Monoclinic Bi5SiS5 from first principles

This crystal was built from Sc5SiS5 (C2/m; itself a constructed crystal) by replacing Sc by Bi.

How was it computed?
VASP relaxed the cell in r2SCAN, with PBE PAW potentials (Si, S, Bi_d), a 500 eV cutoff, Gaussian smearing of 0.1 eV. A copy was also relaxed with PBEsol (VASP) and the machine-learned potential PET-OMat-S.

Computing times, on virtual CPUs of a shared Intel Xeon server
Method | k-points | One run
r2SCAN (VASP) | 7×7×5 | not given
r2SCAN (GPAW) | 7×7×5 | 8.9 min on 8 CPUs
PBEsol (VASP) | 7×7×5 | not given
rMS-RPBEl (VASP) | 7×7×5 | not given
PET-OMat-S | n/a | under 1 s on 1 CPU
One run is the wall time to compute the 11-atom cell from scratch, at fixed geometry with those k-points, plus any analysis of its bands, orbitals and charges, which differs between methods.

The formation energy's elemental references include the S8 molecule. The density of states is a broadened average over interpolated bands, and can be 20% or more from the value at the Fermi level itself.

Where are the atoms?
{"space_group": "C2/m (No. 12)", "abc_angstrom": [13.108, 5.803, 8.119], "angles": [90, 107.87, 90], "sites": [["Si", "2b", 0, 0.5, 0], ["S", "2d", 0, 0.5, 0.5], ["S", "4i", 0.1628, 0, 0.3204], ["S", "4i", 0.8224, 0, 0.1515], ["Bi", "2a", 0, 0, 0], ["Bi", "4i", 0.6529, 0, 0.3264], ["Bi", "4i", 0.3373, 0, 0.1691]]}

What is known of its stability?
At 0 K, PET-OMat-S finds it unstable, with imaginary vibration at the zone centre (down to 82i cm⁻¹).

What does the calculation predict?
Method | Formation energy (eV/atom) | Volume per atom (Å³) | Density of states within 0.4 eV of E_F (states/eV per atom)
r2SCAN | −0.132 | 26.72 | 0.36
PBEsol | −0.159 | 25.94 | 0.36
PET-OMat-S | −0.104 | 27.19 | n/a

It has no band gap in r2SCAN, and the states at the Fermi level are mainly Bi p.